Relaxed structures: P21/m Nb2Se3(10-1) on Pmmn CuTe(001)

3 cells of Nb2Se3(10-1) on 8 of CuTe(001), with [010] along [1-10]; the film is strained by +2.1% and −3.3% in the plane and +0.6% along its normal. The learned potential PET-MAD placed the film on the substrate, for up to three pairs of terminations. DFT then relaxed up to 6 Å on each side of the interface, with the rest of the substrate held and the rest of the film rigid, and the same atoms of each slab alone.

The interface (32 Cu, 24 Nb, 36 Se and 32 Te atoms), relaxed in r2SCAN+rVV10:
124
Lattice="-6.3897 7.9688 0 -9.5846 -3.9844 0 0 0 38.4" pbc="T T F"
Te -11.184 -0.013 7.425
Te -7.989 -0.013 7.425
Te -4.795 -0.013 7.425
Te -1.6 -0.013 7.425
Te -14.379 3.971 7.425
Te -11.184 3.971 7.425
Te -7.989 3.971 7.425
Te -4.795 3.971 7.425
Cu -7.986 -2.006 9.088
Cu -11.181 1.978 9.088
Cu -7.986 1.978 9.088
Cu -4.791 1.978 9.088
Cu -1.596 1.978 9.088
Cu -11.181 5.963 9.088
Cu -7.986 5.963 9.088
Cu -4.791 5.963 9.088
Cu -9.579 -0.009 9.607
Cu -6.384 -0.009 9.607
Cu -3.189 -0.009 9.607
Cu -12.774 3.976 9.607
Cu -9.579 3.976 9.607
Cu -6.384 3.976 9.607
Cu -3.189 3.976 9.607
Cu -6.384 7.96 9.607
Te -9.587 -2 11.26
Te -6.393 -2 11.26
Te -12.782 1.985 11.26
Te -9.587 1.985 11.26
Te -6.393 1.985 11.26
Te -3.198 1.985 11.26
Te -9.587 5.969 11.26
Te -6.393 5.969 11.26
Te -4.806 3.941 14.444
Te -11.117 -0.004 14.454
Te -7.984 -0.01 14.501
Te -4.776 -0.046 14.507
Te -1.592 -0.036 14.477
Te -14.378 3.976 14.467
Te -11.135 3.994 14.51
Te -8.011 3.961 14.504
Cu -11.152 -2.008 16.097
Cu -7.985 -2.018 16.137
Cu -11.133 1.98 16.126
Cu -4.78 1.966 16.112
Cu -4.774 5.947 16.074
Cu -8.011 1.97 16.163
Cu -11.175 5.962 16.193
Cu -7.981 5.954 16.152
Cu -12.747 -0.011 16.562
Cu -6.385 3.941 16.641
Cu -6.386 7.936 16.644
Cu -9.576 -0.021 16.697
Cu -6.395 -0.034 16.694
Cu -3.168 -0.006 16.686
Cu -12.765 3.956 16.657
Cu -9.57 3.984 16.74
Te -9.584 -2.046 18.312
Te -6.41 -2.049 18.346
Te -12.773 1.931 18.263
Te -6.36 1.962 18.334
Te -3.197 2.047 18.27
Te -6.324 5.931 18.281
Te -9.568 1.97 18.364
Te -9.574 6.01 18.379
Se -11.188 0.739 21.577
Se -13.249 3.358 21.568
Se -4.984 3.883 21.629
Se -2.83 1.226 21.744
Se -7.092 6.556 21.698
Se -8.976 -1.84 21.811
Se -5.699 -1.172 22.082
Se -7.847 1.52 22.068
Se -9.966 4.149 22.087
Nb -3.191 -1.305 22.541
Nb -5.339 1.345 22.521
Nb -7.467 4.021 22.534
Nb -2.988 3.535 23.341
Nb -5.047 6.093 23.311
Nb -7.34 -2.977 23.424
Nb -0.748 0.683 23.355
Nb -9.657 0.074 23.501
Nb -11.664 2.455 23.48
Nb -5.021 -0.683 24.588
Nb -7.17 1.983 24.58
Nb -9.271 4.638 24.594
Se -2.49 -0.808 24.925
Se -4.631 1.848 24.901
Se -6.746 4.506 24.915
Se -10.948 -1.453 25.055
Se -15.178 3.806 25.142
Se -7.601 -0.614 25.241
Se -13.109 1.201 25.163
Se -9.751 2.045 25.297
Se -11.872 4.676 25.28
Se -4.932 -0.571 27.574
Se -7.062 2.086 27.574
Se -9.192 4.742 27.574
Se -1.613 0.269 27.735
Se -3.743 2.926 27.735
Se -5.873 5.582 27.735
Se -7.941 -3.078 27.954
Se -10.071 -0.422 27.954
Se -12.201 2.235 27.954
Nb -7.524 -0.546 28.24
Nb -9.654 2.111 28.24
Nb -11.784 4.767 28.24
Nb -2.962 -1.07 29.399
Nb -5.092 1.586 29.399
Nb -7.222 4.242 29.399
Nb -2.256 1.957 29.548
Nb -4.386 4.614 29.548
Nb -6.515 7.27 29.548
Nb -7.243 -2.552 30.292
Nb -9.373 0.104 30.292
Nb -11.503 2.761 30.292
Se -6.874 -0.058 30.757
Se -9.004 2.598 30.757
Se -11.134 5.254 30.757
Se -9.726 -2.439 31.145
Se -11.856 0.217 31.145
Se -13.986 2.873 31.145
Se -3.581 0.616 31.253
Se -5.711 3.273 31.253
Se -7.841 5.929 31.253

The strained slab of P21/m Nb2Se3(10-1) alone (24 Nb and 36 Se atoms), relaxed in r2SCAN+rVV10:
60
Lattice="-6.3897 7.9688 0 -9.5846 -3.9844 0 0 0 23.04" pbc="T T F"
Se -9.032 -1.905 6.686
Se -11.091 0.677 6.668
Se -2.835 1.209 6.754
Se -4.948 3.87 6.762
Se -7.078 6.53 6.813
Se -13.232 3.453 6.865
Se -5.681 -1.14 7.187
Se -7.811 1.493 7.218
Se -9.933 4.134 7.204
Nb -3.173 -1.318 7.65
Nb -5.31 1.362 7.661
Nb -7.424 4.01 7.659
Nb -0.828 0.875 8.449
Nb -2.916 3.442 8.413
Nb -4.989 5.983 8.437
Nb -11.601 2.331 8.506
Nb -7.5 -2.603 8.595
Nb -9.513 -0.207 8.597
Nb -5.017 -0.682 9.704
Nb -7.121 1.971 9.719
Nb -9.258 4.623 9.709
Se -2.473 -0.812 10.026
Se -4.592 1.845 10.038
Se -6.722 4.501 10.04
Se -13.037 1.149 10.24
Se -15.179 3.844 10.151
Se -10.965 -1.459 10.266
Se -11.84 4.687 10.344
Se -7.6 -0.625 10.403
Se -9.73 2.01 10.377
Se -4.917 -0.579 12.684
Se -7.047 2.077 12.684
Se -9.177 4.733 12.684
Se -1.598 0.261 12.846
Se -3.728 2.917 12.846
Se -5.858 5.574 12.846
Se -7.926 -3.086 13.064
Se -10.056 -0.43 13.064
Se -12.186 2.226 13.064
Nb -7.509 -0.554 13.35
Nb -9.639 2.102 13.35
Nb -11.769 4.758 13.35
Nb -2.948 -1.079 14.509
Nb -5.077 1.578 14.509
Nb -7.207 4.234 14.509
Nb -2.241 1.949 14.658
Nb -4.371 4.605 14.658
Nb -6.501 7.261 14.658
Nb -7.228 -2.56 15.402
Nb -9.358 0.096 15.402
Nb -11.488 2.752 15.402
Se -6.859 -0.067 15.867
Se -8.989 2.59 15.867
Se -11.119 5.246 15.867
Se -9.711 -2.448 16.255
Se -11.841 0.209 16.255
Se -13.971 2.865 16.255
Se -3.567 0.608 16.363
Se -5.697 3.264 16.363
Se -7.827 5.921 16.363
